Relaxed structures from a DFT study of the gas-phase protolysis TaCl5 + CH3OH → Ta(CH3O)Cl4 + HCl

They can include metastable forms and fragments. Learned potentials proposed many of the starting structures.

A free molecule (1 C, 4 Cl, 3 H, 1 O and 1 Ta atoms, singlet), relaxed in ωB97X-D3(BJ):
10
pbc="F F F"
Ta -0.089 0.408 1.271
C 0.08 -0.46 -1.8
H 0.79 0.123 -2.407
H -0.89 -0.518 -2.318
H 0.476 -1.476 -1.635
O -0.094 0.168 -0.557
Cl 1.29 2.221 1.131
Cl -2.333 0.818 1.322
Cl 0.015 0.454 3.603
Cl 0.754 -1.738 1.39

The reactants' complex (1 C, 5 Cl, 4 H, 1 O and 1 Ta atoms, singlet), relaxed in ωB97X-D3(BJ):
12
pbc="F F F"
Ta -0.186 0.195 1.449
Cl 1.43 1.727 0.82
Cl -1.907 -1.397 1.345
Cl -1.792 1.857 1.324
Cl 1.352 -1.53 1.12
Cl 0.068 0.268 3.688
C 0.501 -0.112 -1.824
H 1.175 0.744 -1.718
H -0.001 -0.078 -2.801
H 1.062 -1.049 -1.698
O -0.496 0.011 -0.788
H -1.205 -0.636 -0.918
